Relaxed crystal structures

KPt63 (Fm-3m), relaxed in r2SCAN:
{"group": "Fm-3m", "cell": {"a": 15.797}, "sites": [["K", "4a", 0, 0, 0], ["Pt", "48h", 0, 0.127, 0.127], ["Pt", "24e", 0.2488, 0, 0], ["Pt", "96k", 0.125, 0.125, 0.2502], ["Pt", "24d", 0, 0.25, 0.25], ["Pt", "48i", 0.5, 0.125, 0.125], ["Pt", "8c", 0.25, 0.25, 0.25], ["Pt", "4b", 0.5, 0.5, 0.5]]}

Pt63Bi (Fm-3m), relaxed in r2SCAN:
{"group": "Fm-3m", "cell": {"a": 15.803}, "sites": [["Bi", "4a", 0, 0, 0], ["Pt", "48h", 0, 0.1268, 0.1268], ["Pt", "24e", 0.2503, 0, 0], ["Pt", "96k", 0.1252, 0.1252, 0.2504], ["Pt", "24d", 0, 0.25, 0.25], ["Pt", "48i", 0.5, 0.1249, 0.1249], ["Pt", "8c", 0.25, 0.25, 0.25], ["Pt", "4b", 0.5, 0.5, 0.5]]}

BaPt63 (Fm-3m), relaxed in r2SCAN:
{"group": "Fm-3m", "cell": {"a": 15.842}, "sites": [["Ba", "4a", 0, 0, 0], ["Pt", "48h", 0, 0.1291, 0.1291], ["Pt", "24e", 0.2496, 0, 0], ["Pt", "96k", 0.1254, 0.1254, 0.2509], ["Pt", "24d", 0, 0.25, 0.25], ["Pt", "48i", 0.5, 0.1248, 0.1248], ["Pt", "8c", 0.25, 0.25, 0.25], ["Pt", "4b", 0.5, 0.5, 0.5]]}

ThPt63 (Fm-3m), relaxed in r2SCAN:
{"group": "Fm-3m", "cell": {"a": 15.835}, "sites": [["Th", "4a", 0, 0, 0], ["Pt", "48h", 0, 0.1273, 0.1273], ["Pt", "24e", 0.2505, 0, 0], ["Pt", "96k", 0.1252, 0.1252, 0.2505], ["Pt", "24d", 0, 0.25, 0.25], ["Pt", "48i", 0.5, 0.1249, 0.1249], ["Pt", "8c", 0.25, 0.25, 0.25], ["Pt", "4b", 0.5, 0.5, 0.5]]}

BaPt50 (I4/m), relaxed in r2SCAN:
{"group": "I4/m", "cell": {"a": 11.568, "c": 11.918}, "sites": [["Ba", "2a", 0, 0, 0], ["Pt", "8h", 0.2442, 0.0583, 0], ["Pt", "8h", 0.2896, 0.8238, 0], ["Pt", "8h", 0.4777, 0.1178, 0], ["Pt", "8h", 0.4131, 0.3512, 0], ["Pt", "4e", 0, 0, 0.3351], ["Pt", "16i", 0.1522, 0.9099, 0.175], ["Pt", "16i", 0.3831, 0.9701, 0.168], ["Pt", "16i", 0.3238, 0.2023, 0.1633], ["Pt", "16i", 0.4384, 0.7362, 0.1646]]}

BaLaPt50 (R-3), relaxed in r2SCAN:
{"group": "R-3", "cell": {"a": 10.181, "c": 27.624}, "sites": [["Ba", "3a", 0, 0, 0], ["La", "3b", 0, 0, 0.5], ["Pt", "6c", 0, 0, 0.2504], ["Pt", "18f", 0.2434, 0.9306, -0.0029], ["Pt", "18f", 0.5352, 0.1572, 0.001], ["Pt", "18f", 0.1321, 0.1857, 0.0882], ["Pt", "18f", 0.7514, 0.6458, 0.083], ["Pt", "18f", 0.441, 0.4188, 0.0835], ["Pt", "18f", 0.2042, 0.4826, 0.0801], ["Pt", "18f", 0.2415, 0.9334, 0.497], ["Pt", "18f", 0.535, 0.1569, 0.5018]]}

Pt50SnBi (R-3), relaxed in r2SCAN:
{"group": "R-3", "cell": {"a": 10.091, "c": 27.478}, "sites": [["Sn", "3a", 0, 0, 0], ["Bi", "3b", 0, 0, 0.5], ["Pt", "6c", 0, 0, 0.2494], ["Pt", "18f", 0.2326, 0.9287, -0.0011], ["Pt", "18f", 0.5362, 0.1546, 0.001], ["Pt", "18f", 0.1268, 0.1798, 0.0839], ["Pt", "18f", 0.7455, 0.6404, 0.0838], ["Pt", "18f", 0.4363, 0.4116, 0.0831], ["Pt", "18f", 0.2029, 0.4841, 0.0808], ["Pt", "18f", 0.2351, 0.9257, 0.4994], ["Pt", "18f", 0.5362, 0.1551, 0.4999]]}

CsPt50 (I4/m), relaxed in r2SCAN:
{"group": "I4/m", "cell": {"a": 11.565, "c": 11.916}, "sites": [["Cs", "2a", 0, 0, 0], ["Pt", "8h", 0.2449, 0.0597, 0], ["Pt", "8h", 0.2905, 0.8242, 0], ["Pt", "8h", 0.4769, 0.1178, 0], ["Pt", "8h", 0.4131, 0.3516, 0], ["Pt", "4e", 0, 0, 0.3345], ["Pt", "16i", 0.1527, 0.9097, 0.1749], ["Pt", "16i", 0.3833, 0.9706, 0.1679], ["Pt", "16i", 0.3242, 0.2032, 0.164], ["Pt", "16i", 0.4386, 0.7364, 0.1646]]}

CsPt50 (I4/m), relaxed in PBEsol:
{"group": "I4/m", "cell": {"a": 11.485, "c": 11.828}, "sites": [["Cs", "2a", 0, 0, 0], ["Pt", "8h", 0.2429, 0.0595, 0], ["Pt", "8h", 0.2911, 0.8241, 0], ["Pt", "8h", 0.4754, 0.1177, 0], ["Pt", "8h", 0.4127, 0.3519, 0], ["Pt", "4e", 0, 0, 0.3342], ["Pt", "16i", 0.1516, 0.91, 0.1732], ["Pt", "16i", 0.3831, 0.9707, 0.1677], ["Pt", "16i", 0.3242, 0.2039, 0.1647], ["Pt", "16i", 0.4391, 0.7363, 0.1649]]}
